Relaxed structures from a DFT study of P on Si's site at the coherent twin boundary on (111) in SiC (F-43m)

They can include metastable forms and reference structures, such as a clean host or a free molecule. Learned potentials proposed many of the starting structures, and made any amorphous part.

A guest at one site (C168PSi167, charge +1), relaxed in r2SCAN:
336
Lattice="9.2414 -5.3355 0 0 10.671 0 0 0 35.2273" pbc="T T T"
C 4.623 -2.669 1.885
C 7.701 -2.666 1.882
C 0 0.001 1.881
C 3.081 0 1.882
C 6.161 0.001 1.881
C 1.54 2.669 1.882
C 4.618 2.667 1.885
C 7.7 2.668 1.882
C 0 5.339 1.885
C 3.08 5.336 1.881
C 6.16 5.336 1.882
C 1.541 8.003 1.882
Si 6.164 -3.558 2.504
Si 1.542 -0.889 2.496
Si 4.623 -0.89 2.502
Si 7.701 -0.887 2.502
Si 0 1.781 2.496
Si 3.077 1.777 2.504
Si 6.159 1.778 2.502
Si 1.54 4.449 2.502
Si 4.619 4.446 2.502
Si 7.7 4.446 2.496
Si 0 7.118 2.504
Si 3.082 7.114 2.502
C 6.168 -3.561 4.408
C 1.542 -0.89 4.395
C 4.623 -0.891 4.397
C 7.702 -0.886 4.397
C 0 1.781 4.395
C 3.073 1.775 4.408
C 6.158 1.778 4.397
C 4.618 4.445 4.397
C 7.699 4.446 4.395
C 1.539 4.45 4.397
C 0 7.123 4.408
C 3.084 7.114 4.397
Si 7.711 -4.451 5.004
Si 3.086 -1.781 5.016
Si 6.165 -1.778 5.019
Si 1.53 0.884 5.004
Si 4.619 0.886 5.019
Si 7.699 0.893 5.019
Si 0 3.564 5.016
Si 3.076 3.558 5.019
Si 6.156 3.555 5.016
Si 1.542 6.229 5.019
Si 4.623 6.222 5.019
Si 0 8.905 5.004
C 7.753 -4.476 6.929
C 3.085 -1.781 6.909
C 6.17 -1.787 6.91
C 1.488 0.86 6.929
C 4.608 0.886 6.91
C 7.704 0.902 6.91
C 3.071 3.549 6.91
C 0 3.563 6.909
C 6.156 3.555 6.909
C 1.537 6.238 6.91
C 4.633 6.222 6.91
C 0 8.953 6.929
Si 4.628 -2.671 7.547
P 0 0.001 7.54
Si 6.161 0.001 7.547
Si 4.614 2.664 7.547
Si 0 5.344 7.547
Si 3.081 5.336 7.547
Si 7.714 -2.654 7.554
Si 3.085 -0.017 7.554
Si 1.528 2.681 7.554
Si 7.684 2.673 7.554
Si 6.156 5.319 7.554
Si 1.558 8.008 7.554
C 4.621 -2.668 9.435
C 7.703 -2.665 9.435
C 0 0.001 9.37
C 3.082 -0.002 9.435
C 6.161 0.001 9.434
C 1.539 2.671 9.435
C 4.62 2.668 9.435
C 7.698 2.668 9.435
C 0 5.337 9.435
C 3.081 5.336 9.434
C 6.16 5.334 9.435
C 1.543 8.004 9.435
Si 7.686 -4.437 10.058
Si 3.084 -1.78 10.072
Si 6.158 -1.775 10.068
Si 1.555 0.898 10.058
Si 4.624 0.891 10.068
Si 7.7 0.886 10.068
Si 0 3.562 10.072
Si 3.083 3.56 10.068
Si 6.157 3.555 10.072
Si 1.541 6.222 10.068
Si 4.617 6.226 10.068
Si 0 8.876 10.058
C 7.708 -4.45 11.934
C 3.082 -1.779 11.948
C 6.162 -1.778 11.946
C 1.533 0.886 11.934
C 4.62 0.889 11.946
C 7.701 0.891 11.946
C 0 3.559 11.948
C 3.079 3.558 11.946
C 6.16 3.557 11.948
C 1.541 6.226 11.946
C 4.621 6.224 11.946
C 0 8.901 11.934
Si 6.162 -3.557 12.577
Si 1.542 -0.89 12.579
Si 4.622 -0.889 12.583
Si 7.701 -0.888 12.583
Si 0 1.781 12.579
Si 3.08 1.779 12.577
Si 6.16 1.778 12.583
Si 1.54 4.448 12.583
Si 4.62 4.446 12.583
Si 7.7 4.446 12.579
Si 0 7.115 12.577
Si 3.081 7.114 12.583
C 6.164 -3.558 14.457
C 1.54 -0.888 14.458
C 4.621 -0.889 14.462
C 7.701 -0.888 14.462
C 0 1.778 14.458
C 3.078 1.777 14.457
C 6.16 1.779 14.462
C 1.54 4.447 14.462
C 4.62 4.446 14.462
C 7.702 4.447 14.458
C 0 7.118 14.457
C 3.081 7.114 14.462
Si 4.622 -2.668 15.094
Si 7.702 -2.667 15.094
Si 0 0 15.094
Si 3.08 0 15.094
Si 6.161 0 15.096
Si 1.54 2.668 15.094
Si 4.619 2.667 15.094
Si 7.701 2.669 15.094
Si 0 5.337 15.094
Si 3.08 5.336 15.096
Si 6.161 5.335 15.094
Si 1.541 8.004 15.094
C 4.622 -2.668 16.975
C 7.701 -2.668 16.975
C 0 0 16.975
C 3.08 0 16.975
C 6.161 0 16.977
C 1.54 2.668 16.975
C 4.62 2.668 16.975
C 7.701 2.669 16.975
C 0 5.337 16.975
C 3.08 5.336 16.977
C 6.161 5.336 16.975
C 1.54 8.004 16.975
Si 7.701 -4.446 17.608
Si 3.081 -1.778 17.608
Si 6.161 -1.778 17.609
Si 1.54 0.89 17.608
Si 4.62 0.889 17.609
Si 7.701 0.89 17.609
Si 0 3.558 17.608
Si 3.08 3.557 17.609
Si 6.16 3.557 17.608
Si 1.54 6.226 17.609
Si 4.621 6.225 17.609
Si 0 8.893 17.608
C 7.701 -4.446 19.491
C 3.081 -1.778 19.491
C 6.161 -1.778 19.491
C 1.54 0.89 19.491
C 4.62 0.89 19.491
C 7.701 0.89 19.491
C 0 3.558 19.491
C 3.08 3.557 19.491
C 6.161 3.557 19.491
C 1.54 6.225 19.491
C 4.621 6.225 19.491
C 0 8.893 19.491
Si 6.161 -3.557 20.122
Si 1.54 -0.889 20.122
Si 4.621 -0.889 20.122
Si 7.701 -0.889 20.122
Si 0 1.779 20.122
Si 3.08 1.779 20.122
Si 6.161 1.779 20.122
Si 1.54 4.447 20.122
Si 4.621 4.447 20.122
Si 7.701 4.447 20.122
Si 0 7.115 20.122
Si 3.081 7.114 20.122
C 6.161 -3.557 22.007
C 1.54 -0.889 22.007
C 4.621 -0.889 22.007
C 7.701 -0.889 22.007
C 0 1.779 22.007
C 3.08 1.779 22.007
C 6.161 1.779 22.007
C 1.54 4.447 22.007
C 4.621 4.447 22.007
C 7.701 4.447 22.007
C 0 7.115 22.007
C 3.08 7.114 22.007
Si 4.621 -2.667 22.636
Si 7.701 -2.667 22.636
Si 0 0 22.636
Si 3.08 0 22.636
Si 6.161 0 22.636
Si 1.54 2.668 22.636
Si 4.621 2.668 22.636
Si 7.701 2.668 22.636
Si 0 5.336 22.636
Si 3.08 5.336 22.636
Si 6.161 5.336 22.636
Si 1.54 8.004 22.636
C 4.621 -2.667 24.522
C 7.701 -2.667 24.522
C 0 0 24.522
C 3.08 0 24.522
C 6.161 0 24.522
C 1.54 2.668 24.522
C 4.621 2.668 24.522
C 7.701 2.668 24.522
C 0 5.336 24.522
C 3.08 5.336 24.522
C 6.161 5.336 24.522
C 1.54 8.004 24.522
Si 7.701 -4.446 25.154
Si 3.08 -1.778 25.154
Si 6.161 -1.778 25.154
Si 1.54 0.89 25.154
Si 4.621 0.89 25.154
Si 7.701 0.89 25.154
Si 0 3.557 25.154
Si 3.08 3.557 25.154
Si 6.161 3.557 25.154
Si 1.54 6.225 25.154
Si 4.621 6.225 25.154
Si 0 8.893 25.154
C 7.701 -4.446 27.047
C 3.08 -1.778 27.047
C 6.161 -1.778 27.047
C 1.54 0.89 27.047
C 4.621 0.89 27.047
C 7.701 0.89 27.047
C 0 3.557 27.047
C 3.08 3.557 27.047
C 6.161 3.557 27.047
C 1.54 6.225 27.047
C 4.621 6.225 27.047
C 0 8.893 27.047
Si 4.621 -2.667 27.671
Si 7.701 -2.667 27.671
Si 0 0 27.671
Si 3.08 0 27.671
Si 6.161 0 27.671
Si 1.54 2.668 27.671
Si 4.621 2.668 27.671
Si 7.701 2.668 27.671
Si 0 5.336 27.671
Si 3.08 5.336 27.671
Si 6.161 5.336 27.671
Si 1.54 8.004 27.671
C 4.621 -2.667 29.561
C 7.701 -2.667 29.561
C 0 0 29.561
C 3.08 0 29.561
C 6.161 0 29.561
C 1.54 2.668 29.561
C 4.621 2.668 29.561
C 7.701 2.668 29.561
C 0 5.336 29.561
C 3.08 5.336 29.561
C 6.161 5.336 29.561
C 1.54 8.004 29.561
Si 6.161 -3.557 30.185
Si 1.54 -0.889 30.185
Si 4.621 -0.889 30.185
Si 7.701 -0.889 30.185
Si 0 1.779 30.185
Si 3.08 1.779 30.185
Si 6.161 1.779 30.185
Si 1.54 4.447 30.185
Si 4.621 4.447 30.185
Si 7.701 4.447 30.185
Si 0 7.114 30.185
Si 3.08 7.115 30.185
C 6.161 -3.556 32.077
C 1.54 -0.889 32.078
C 4.621 -0.889 32.077
C 7.701 -0.889 32.077
C 0 1.779 32.078
C 3.08 1.779 32.077
C 6.161 1.779 32.077
C 1.54 4.447 32.077
C 4.621 4.447 32.077
C 7.701 4.447 32.078
C 0 7.115 32.077
C 3.08 7.115 32.077
Si 7.701 -4.446 32.699
Si 3.081 -1.778 32.7
Si 6.161 -1.778 32.699
Si 1.54 0.89 32.699
Si 4.621 0.89 32.699
Si 7.701 0.89 32.699
Si 0 3.558 32.7
Si 3.08 3.558 32.699
Si 6.161 3.557 32.7
Si 1.54 6.225 32.699
Si 4.621 6.225 32.699
Si 0 8.893 32.699
C 7.701 -4.446 34.593
C 3.081 -1.778 34.595
C 6.161 -1.778 34.593
C 1.54 0.89 34.593
C 4.621 0.89 34.593
C 7.701 0.89 34.593
C 0 3.558 34.595
C 3.08 3.558 34.593
C 6.16 3.557 34.595
C 1.54 6.225 34.593
C 4.621 6.225 34.593
C 0 8.893 34.593
Si 4.622 -2.668 35.215
Si 7.701 -2.667 35.214
Si 0 0.001 35.212
Si 3.081 0.001 35.214
Si 6.161 0.001 35.214
Si 1.541 2.669 35.214
Si 4.619 2.668 35.215
Si 7.701 2.668 35.214
Si 0 5.338 35.215
Si 3.08 5.336 35.214
Si 6.16 5.336 35.214
Si 1.54 8.003 35.214

A guest at one site (C168PSi167, charge +1), relaxed in r2SCAN:
336
Lattice="9.2414 -5.3355 0 0 10.671 0 0 0 35.2273" pbc="T T T"
C 4.62 -2.668 1.883
C 7.7 -2.668 1.882
C -0.001 0 1.881
C 3.08 0 1.881
C 6.16 0 1.883
C 1.54 2.668 1.881
C 4.62 2.668 1.882
C 7.7 2.668 1.883
C -0.001 5.336 1.883
C 3.08 5.336 1.883
C 6.16 5.335 1.883
C 1.54 8.003 1.882
Si 6.16 -3.558 2.503
Si 9.24 -3.557 2.5
Si 4.62 -0.889 2.503
Si 7.701 -0.889 2.503
Si 3.08 1.779 2.5
Si 6.16 1.778 2.503
Si 1.54 4.446 2.503
Si 4.62 4.446 2.503
Si 7.7 4.446 2.503
Si -0.001 7.114 2.503
Si 3.08 7.114 2.503
Si 1.54 9.781 2.5
C 6.161 -3.558 4.4
C 9.24 -3.557 4.396
C 4.62 -0.89 4.399
C 7.701 -0.89 4.4
C 3.08 1.779 4.396
C 6.159 1.778 4.4
C 9.24 1.779 4.4
C 1.539 4.446 4.399
C 4.619 4.446 4.4
C 7.7 4.446 4.399
C 3.08 7.115 4.4
C 1.539 9.781 4.396
Si 7.701 -4.447 5.017
Si 3.08 -1.778 5.017
Si 6.161 -1.779 5.018
Si 1.539 0.889 5.005
Si 4.619 0.888 5.017
Si 7.7 0.889 5.019
Si 0 3.556 5.017
Si 3.079 3.556 5.017
Si 6.16 3.556 5.018
Si 9.24 3.558 5.017
Si 1.539 6.225 5.018
Si 4.62 6.225 5.019
C 7.704 -4.447 6.918
C 3.078 -1.775 6.918
C 6.16 -1.779 6.912
C 1.539 0.889 6.902
C 4.616 0.888 6.918
C 7.7 0.889 6.914
C 0.002 3.554 6.918
C 3.077 3.554 6.918
C 6.16 3.557 6.912
C 1.539 6.225 6.912
C 4.62 6.225 6.914
C 0 8.896 6.918
Si 4.62 -2.667 7.538
Si 7.698 -2.667 7.539
Si 0.008 0.005 7.524
Si 3.071 0.005 7.525
Si 6.159 -0.001 7.538
Si 1.539 2.658 7.524
Si 4.622 2.669 7.539
Si 7.7 2.669 7.538
Si 0 5.335 7.538
Si 3.079 5.335 7.538
Si 6.161 5.335 7.538
Si 1.539 8.001 7.539
C 4.612 -2.658 9.434
C 7.696 -2.665 9.436
C 6.147 0.002 9.434
C 4.625 2.67 9.436
C 7.709 2.678 9.434
C 0.004 5.323 9.434
C 3.075 5.323 9.434
C 6.173 5.338 9.434
C 1.539 7.998 9.436
C 0.053 0.031 9.455
C 3.026 0.031 9.455
C 1.54 2.606 9.455
Si 7.695 -4.43 10.072
Si 6.154 -1.775 10.066
Si 9.224 -1.782 10.072
P 1.539 0.889 10.064
Si 4.625 0.905 10.072
Si 7.701 0.889 10.063
Si 3.096 3.554 10.073
Si 6.166 3.561 10.066
Si 1.539 6.217 10.066
Si 4.62 6.225 10.063
Si 0.01 8.88 10.073
Si 3.069 8.88 10.072
C 7.7 -4.446 11.948
C 3.081 -1.779 11.948
C 6.159 -1.778 11.947
C 1.54 0.889 11.884
C 4.621 0.889 11.948
C 7.701 0.89 11.945
C -0.001 3.558 11.948
C 3.08 3.558 11.948
C 6.161 3.558 11.947
C 9.24 3.556 11.948
C 1.54 6.224 11.947
C 4.62 6.225 11.945
Si 6.156 -3.555 12.583
Si 9.226 -3.548 12.574
Si 4.623 -0.89 12.584
Si 7.697 -0.886 12.583
Si 3.095 1.788 12.574
Si 6.165 1.781 12.583
Si 1.54 4.449 12.584
Si 4.624 4.449 12.583
Si 7.698 4.445 12.584
Si -0.001 7.11 12.583
Si 3.081 7.11 12.583
Si 1.54 9.764 12.574
C 1.54 -0.881 14.449
C 0.007 1.775 14.449
C 3.073 1.775 14.449
C 6.161 -3.557 14.461
C 4.621 -0.889 14.461
C 7.702 -0.889 14.461
C 6.16 1.778 14.461
C 1.54 4.447 14.461
C 4.62 4.447 14.461
C 7.701 4.447 14.461
C -0.001 7.115 14.461
C 3.081 7.115 14.461
Si 9.24 -5.336 15.093
Si 4.621 -2.668 15.097
Si 7.702 -2.668 15.092
Si 3.082 0 15.093
Si 6.161 0 15.097
Si 1.54 2.67 15.093
Si 4.62 2.668 15.092
Si 7.701 2.668 15.097
Si 0 5.337 15.097
Si 3.08 5.337 15.097
Si 6.16 5.336 15.097
Si 1.54 8.005 15.092
C 4.621 -2.667 16.976
C 7.704 -2.668 16.972
C 0.001 0.001 16.972
C 3.08 0.001 16.972
C 6.162 0 16.976
C 1.54 2.668 16.972
C 4.618 2.667 16.972
C 7.701 2.668 16.976
C 0 5.337 16.976
C 3.081 5.337 16.976
C 6.161 5.336 16.976
C 1.54 8.007 16.972
Si 7.702 -4.446 17.609
Si 3.081 -1.777 17.609
Si 6.162 -1.778 17.608
Si 1.54 0.89 17.608
Si 4.621 0.889 17.609
Si 7.701 0.89 17.61
Si 0.001 3.558 17.609
Si 3.08 3.558 17.609
Si 6.16 3.557 17.608
Si 1.54 6.227 17.608
Si 4.621 6.226 17.61
Si 0 8.894 17.609
C 7.702 -4.446 19.49
C 3.081 -1.777 19.49
C 6.162 -1.778 19.49
C 1.541 0.89 19.489
C 4.621 0.89 19.49
C 7.702 0.89 19.491
C 0.001 3.558 19.49
C 3.081 3.558 19.49
C 6.16 3.557 19.49
C 1.541 6.227 19.49
C 4.621 6.226 19.491
C 0 8.894 19.49
Si 6.162 -3.556 20.123
Si 1.541 -0.888 20.123
Si 4.622 -0.889 20.122
Si 7.702 -0.888 20.123
Si 0.001 1.779 20.123
Si 3.081 1.779 20.123
Si 6.161 1.779 20.123
Si 1.541 4.448 20.122
Si 4.621 4.447 20.123
Si 7.701 4.447 20.122
Si 0 7.115 20.123
Si 3.081 7.115 20.123
C 6.162 -3.556 22.006
C 1.541 -0.888 22.006
C 4.621 -0.888 22.005
C 7.702 -0.888 22.006
C 0.001 1.779 22.006
C 3.081 1.779 22.006
C 6.161 1.779 22.006
C 1.541 4.447 22.005
C 4.621 4.447 22.006
C 7.701 4.447 22.005
C 0.001 7.115 22.006
C 3.081 7.115 22.006
Si 4.621 -2.667 22.637
Si 7.702 -2.667 22.637
Si 0 0.001 22.636
Si 3.081 0.001 22.636
Si 6.161 0.001 22.637
Si 1.541 2.669 22.636
Si 4.621 2.669 22.637
Si 7.702 2.669 22.637
Si 0.001 5.337 22.637
Si 3.081 5.337 22.637
Si 6.161 5.336 22.637
Si 1.541 8.004 22.637
C 4.621 -2.667 24.521
C 7.702 -2.667 24.521
C 0 0.001 24.52
C 3.081 0.001 24.52
C 6.161 0.001 24.521
C 1.541 2.669 24.52
C 4.621 2.669 24.521
C 7.702 2.669 24.521
C 0 5.336 24.521
C 3.081 5.336 24.521
C 6.161 5.336 24.521
C 1.541 8.004 24.521
Si 7.702 -4.445 25.155
Si 3.081 -1.778 25.155
Si 6.161 -1.778 25.155
Si 1.541 0.89 25.154
Si 4.621 0.89 25.155
Si 7.702 0.89 25.155
Si 0 3.558 25.155
Si 3.081 3.558 25.155
Si 6.161 3.558 25.155
Si 1.541 6.226 25.155
Si 4.621 6.226 25.155
Si 0 8.893 25.155
C 7.701 -4.446 27.046
C 3.081 -1.778 27.046
C 6.161 -1.778 27.046
C 1.54 0.89 27.046
C 4.621 0.89 27.046
C 7.701 0.89 27.046
C 0 3.558 27.046
C 3.081 3.558 27.046
C 6.161 3.558 27.046
C 1.54 6.225 27.046
C 4.621 6.225 27.046
C 0 8.893 27.046
Si 4.621 -2.667 27.672
Si 7.701 -2.667 27.672
Si 0 0.001 27.672
Si 3.081 0.001 27.672
Si 6.161 0.001 27.672
Si 1.54 2.668 27.672
Si 4.621 2.668 27.672
Si 7.701 2.668 27.672
Si 0 5.336 27.672
Si 3.081 5.336 27.672
Si 6.161 5.336 27.672
Si 1.54 8.004 27.672
C 4.621 -2.667 29.56
C 7.701 -2.667 29.56
C 0 0 29.56
C 3.08 0 29.56
C 6.161 0 29.56
C 1.54 2.668 29.56
C 4.621 2.668 29.56
C 7.701 2.668 29.56
C 0 5.336 29.56
C 3.08 5.336 29.56
C 6.161 5.336 29.56
C 1.54 8.004 29.56
Si 6.161 -3.557 30.186
Si 1.54 -0.889 30.186
Si 4.621 -0.889 30.186
Si 7.701 -0.889 30.186
Si 0 1.779 30.186
Si 3.08 1.779 30.186
Si 6.161 1.779 30.186
Si 1.54 4.447 30.186
Si 4.621 4.447 30.186
Si 7.701 4.447 30.186
Si 0 7.114 30.186
Si 3.08 7.114 30.186
C 6.161 -3.557 32.077
C 1.54 -0.889 32.077
C 4.62 -0.889 32.077
C 7.701 -0.889 32.077
C 0 1.779 32.077
C 3.08 1.779 32.077
C 6.161 1.779 32.077
C 1.54 4.446 32.077
C 4.62 4.447 32.077
C 7.701 4.447 32.077
C 0 7.114 32.077
C 3.08 7.114 32.077
Si 7.701 -4.446 32.701
Si 3.08 -1.778 32.701
Si 6.161 -1.778 32.701
Si 1.54 0.889 32.701
Si 4.62 0.89 32.701
Si 7.701 0.889 32.701
Si 0 3.557 32.701
Si 3.08 3.557 32.701
Si 6.161 3.557 32.701
Si 1.54 6.225 32.701
Si 4.62 6.225 32.701
Si 0 8.893 32.701
C 7.7 -4.446 34.593
C 3.08 -1.779 34.593
C 6.16 -1.778 34.593
C 1.54 0.889 34.593
C 4.62 0.889 34.593
C 7.701 0.889 34.593
C -0.001 3.557 34.593
C 3.08 3.557 34.593
C 6.161 3.557 34.593
C 1.54 6.225 34.593
C 4.62 6.225 34.593
C -0.001 8.892 34.593
Si 4.62 -2.668 35.215
Si 7.7 -2.668 35.215
Si -0.001 0 35.215
Si 3.08 0 35.215
Si 6.161 0 35.216
Si 1.54 2.668 35.215
Si 4.62 2.668 35.215
Si 7.701 2.668 35.216
Si -0.001 5.336 35.216
Si 3.08 5.336 35.216
Si 6.16 5.336 35.216
Si 1.54 8.003 35.215

A guest at one site (C168PSi167, charge +1), relaxed in r2SCAN:
336
Lattice="9.2414 -5.3355 0 0 10.671 0 0 0 35.2273" pbc="T T T"
C 4.624 -2.668 1.882
C 7.709 -2.672 1.893
C 3.082 -0.001 1.88
C 6.163 -0.002 1.882
C 1.54 2.67 1.88
C 4.613 2.664 1.893
C 7.698 2.667 1.882
C 0.001 5.339 1.882
C 3.08 5.339 1.882
C 6.159 5.334 1.882
C 9.24 5.335 1.88
C 1.54 8.012 1.893
Si 1.54 -0.877 2.49
Si 4.626 -0.892 2.501
Si 7.705 -0.889 2.504
Si 0.01 1.773 2.49
Si 3.07 1.773 2.49
Si 6.159 1.775 2.504
Si 9.239 1.782 2.504
Si 4.617 4.447 2.504
Si 7.696 4.444 2.501
Si 1.54 4.453 2.501
Si 3.083 7.118 2.504
Si 6.163 7.111 2.504
C 6.173 -3.56 4.395
C 4.625 -0.891 4.394
C 7.71 -0.898 4.395
C 1.54 -0.829 4.416
C 0.052 1.749 4.416
C 3.028 1.749 4.416
C 6.149 1.776 4.395
C 4.612 4.438 4.395
C 7.697 4.444 4.394
C 1.54 4.452 4.394
C 0.003 7.127 4.395
C 3.077 7.127 4.395
Si 3.097 -1.774 5.034
Si 6.168 -1.782 5.027
P 1.54 0.89 5.024
Si 4.626 0.873 5.034
Si 7.701 0.89 5.027
Si 0.012 3.57 5.034
Si 3.069 3.57 5.034
Si 6.154 3.554 5.027
Si 9.225 3.561 5.034
Si 1.54 6.233 5.027
Si 4.621 6.225 5.027
Si 7.696 6.209 5.034
C 1.54 0.89 6.845
C 7.7 -4.446 6.909
C 3.081 -1.779 6.909
C 6.162 -1.779 6.908
C 4.622 0.89 6.909
C 7.701 0.89 6.908
C 0 3.559 6.909
C 3.081 3.559 6.909
C 6.16 3.557 6.908
C 1.54 6.226 6.908
C 4.621 6.225 6.908
C -0.001 8.892 6.909
Si 4.625 -2.67 7.549
Si 7.699 -2.666 7.549
Si 3.095 -0.008 7.54
Si 6.165 -0.002 7.549
Si 1.54 2.685 7.54
Si 4.623 2.669 7.549
Si 7.697 2.666 7.549
Si 0 5.341 7.549
Si 3.081 5.341 7.549
Si 6.157 5.334 7.549
Si 9.227 5.327 7.54
Si 1.54 8.001 7.549
C 4.62 -2.667 9.433
C 7.7 -2.667 9.432
C 0.006 0.004 9.421
C 3.074 0.004 9.421
C 6.16 0.001 9.433
C 1.54 2.661 9.421
C 4.621 2.669 9.432
C 7.702 2.669 9.433
C 0 5.335 9.433
C 3.08 5.335 9.433
C 6.162 5.336 9.433
C 1.54 8.003 9.432
Si 7.701 -4.444 10.063
Si 6.16 -1.778 10.067
Si 9.24 -1.779 10.063
Si 1.54 0.89 10.065
Si 4.621 0.891 10.063
Si 7.701 0.89 10.067
Si 3.082 3.557 10.063
Si 6.162 3.558 10.067
Si 1.54 6.224 10.067
Si 4.621 6.225 10.067
Si 0.001 8.892 10.063
Si 3.079 8.892 10.063
C 7.703 -4.447 11.942
C 3.08 -1.776 11.942
C 6.161 -1.778 11.945
C 1.54 0.89 11.942
C 4.619 0.889 11.942
C 7.701 0.89 11.945
C 0.001 3.556 11.942
C 3.079 3.556 11.942
C 6.16 3.557 11.945
C 1.54 6.226 11.945
C 4.621 6.225 11.945
C 0 8.895 11.942
Si 6.161 -3.557 12.579
Si 1.54 -0.889 12.579
Si 4.621 -0.889 12.579
Si 7.702 -0.889 12.579
Si 0 1.779 12.579
Si 3.08 1.779 12.579
Si 6.16 1.778 12.579
Si 1.54 4.447 12.579
Si 4.62 4.446 12.579
Si 7.701 4.446 12.579
Si 0 7.115 12.579
Si 3.081 7.115 12.579
C 6.161 -3.557 14.46
C 1.54 -0.889 14.459
C 4.621 -0.889 14.46
C 7.702 -0.889 14.46
C 0 1.779 14.459
C 3.08 1.779 14.459
C 6.16 1.778 14.46
C 1.54 4.447 14.46
C 4.62 4.446 14.46
C 7.701 4.447 14.46
C 0 7.115 14.46
C 3.08 7.115 14.46
Si 4.621 -2.667 15.093
Si 7.701 -2.668 15.093
Si 0 0 15.093
Si 3.08 0 15.093
Si 6.161 0 15.093
Si 1.54 2.668 15.093
Si 4.62 2.668 15.093
Si 7.701 2.668 15.093
Si 0 5.336 15.093
Si 3.08 5.336 15.093
Si 6.161 5.336 15.093
Si 1.54 8.004 15.093
C 4.621 -2.667 16.975
C 7.701 -2.667 16.975
C 0 0 16.975
C 3.08 0 16.975
C 6.161 0 16.975
C 1.54 2.668 16.975
C 4.62 2.668 16.975
C 7.701 2.668 16.975
C 0 5.336 16.975
C 3.08 5.336 16.975
C 6.161 5.336 16.975
C 1.54 8.004 16.975
Si 7.701 -4.446 17.607
Si 3.08 -1.778 17.607
Si 6.161 -1.778 17.607
Si 1.54 0.89 17.607
Si 4.621 0.89 17.607
Si 7.701 0.89 17.607
Si 0 3.557 17.607
Si 3.08 3.557 17.607
Si 6.161 3.557 17.607
Si 1.54 6.225 17.607
Si 4.621 6.225 17.607
Si 0 8.893 17.607
C 7.701 -4.446 19.491
C 3.08 -1.778 19.491
C 6.161 -1.778 19.491
C 1.54 0.89 19.491
C 4.621 0.89 19.491
C 7.701 0.89 19.491
C 0 3.557 19.491
C 3.08 3.557 19.491
C 6.161 3.557 19.491
C 1.54 6.225 19.491
C 4.621 6.225 19.491
C 0 8.893 19.491
Si 6.161 -3.557 20.121
Si 1.54 -0.889 20.121
Si 4.621 -0.889 20.121
Si 7.701 -0.889 20.121
Si 0 1.779 20.121
Si 3.08 1.779 20.121
Si 6.161 1.779 20.121
Si 1.54 4.447 20.121
Si 4.621 4.447 20.121
Si 7.701 4.447 20.121
Si 0 7.114 20.121
Si 3.08 7.114 20.121
C 6.161 -3.557 22.007
C 1.54 -0.889 22.007
C 4.621 -0.889 22.007
C 7.701 -0.889 22.007
C 0 1.779 22.007
C 3.08 1.779 22.007
C 6.161 1.779 22.007
C 1.54 4.447 22.007
C 4.621 4.447 22.007
C 7.701 4.447 22.007
C 0 7.114 22.007
C 3.08 7.114 22.007
Si 4.621 -2.667 22.634
Si 7.701 -2.667 22.634
Si 0 0 22.634
Si 3.08 0 22.634
Si 6.161 0 22.634
Si 1.54 2.668 22.634
Si 4.621 2.668 22.634
Si 7.701 2.668 22.634
Si 0 5.336 22.634
Si 3.08 5.336 22.634
Si 6.161 5.336 22.634
Si 1.54 8.004 22.634
C 4.621 -2.667 24.522
C 7.701 -2.667 24.522
C 0 0 24.522
C 3.08 0 24.522
C 6.161 0 24.522
C 1.54 2.668 24.522
C 4.621 2.668 24.522
C 7.701 2.668 24.522
C 0 5.336 24.522
C 3.08 5.336 24.522
C 6.161 5.336 24.522
C 1.54 8.004 24.522
Si 7.701 -4.446 25.152
Si 3.08 -1.778 25.152
Si 6.161 -1.778 25.152
Si 1.54 0.89 25.153
Si 4.621 0.89 25.152
Si 7.701 0.89 25.152
Si 0 3.557 25.152
Si 3.08 3.557 25.152
Si 6.161 3.557 25.152
Si 1.54 6.225 25.152
Si 4.621 6.225 25.152
Si 0 8.893 25.152
C 7.701 -4.446 27.048
C 3.08 -1.778 27.048
C 6.161 -1.778 27.048
C 1.54 0.89 27.048
C 4.621 0.89 27.048
C 7.701 0.89 27.048
C 0 3.557 27.048
C 3.08 3.557 27.048
C 6.161 3.557 27.048
C 1.54 6.225 27.048
C 4.621 6.225 27.048
C 0 8.893 27.048
Si 4.621 -2.667 27.67
Si 7.701 -2.667 27.67
Si 0 0 27.67
Si 3.081 0 27.67
Si 6.161 0 27.67
Si 1.54 2.668 27.67
Si 4.621 2.668 27.67
Si 7.701 2.668 27.67
Si 0 5.336 27.67
Si 3.08 5.336 27.67
Si 6.161 5.336 27.67
Si 1.54 8.004 27.67
C 4.621 -2.667 29.561
C 7.701 -2.667 29.561
C 0 0 29.562
C 3.081 0 29.562
C 6.161 0 29.561
C 1.54 2.668 29.562
C 4.621 2.668 29.561
C 7.701 2.668 29.561
C 0 5.336 29.561
C 3.08 5.336 29.561
C 6.161 5.336 29.561
C 1.54 8.004 29.561
Si 6.161 -3.557 30.184
Si 1.54 -0.889 30.184
Si 4.621 -0.889 30.184
Si 7.701 -0.889 30.184
Si 0 1.779 30.184
Si 3.081 1.779 30.184
Si 6.161 1.779 30.184
Si 1.54 4.447 30.184
Si 4.621 4.447 30.184
Si 7.701 4.446 30.184
Si 0 7.114 30.184
Si 3.08 7.114 30.184
C 6.161 -3.557 32.078
C 1.54 -0.889 32.078
C 4.621 -0.889 32.079
C 7.701 -0.889 32.078
C 0 1.779 32.078
C 3.081 1.779 32.078
C 6.161 1.779 32.078
C 1.54 4.448 32.079
C 4.621 4.447 32.078
C 7.7 4.446 32.079
C 0 7.115 32.078
C 3.081 7.115 32.078
Si 7.701 -4.446 32.698
Si 3.081 -1.779 32.698
Si 6.162 -1.779 32.699
Si 1.54 0.89 32.697
Si 4.621 0.89 32.698
Si 7.701 0.89 32.698
Si 0 3.558 32.698
Si 3.081 3.558 32.698
Si 6.16 3.557 32.699
Si 1.54 6.227 32.699
Si 4.621 6.225 32.698
Si 0 8.893 32.698
C 7.7 -4.446 34.594
C 3.081 -1.778 34.594
C 6.164 -1.78 34.597
C 1.54 0.89 34.593
C 4.621 0.889 34.594
C 7.701 0.89 34.593
C 0 3.558 34.594
C 3.08 3.558 34.594
C 6.158 3.556 34.597
C 1.54 6.228 34.597
C 4.621 6.225 34.593
C -0.001 8.893 34.594
Si 9.24 -5.336 35.208
Si 4.622 -2.668 35.214
Si 7.704 -2.669 35.216
Si 3.082 0 35.208
Si 6.163 0 35.214
Si 1.54 2.67 35.208
Si 4.617 2.666 35.216
Si 7.7 2.667 35.214
Si 0 5.338 35.214
Si 3.081 5.338 35.214
Si 6.159 5.335 35.214
Si 1.54 8.008 35.216
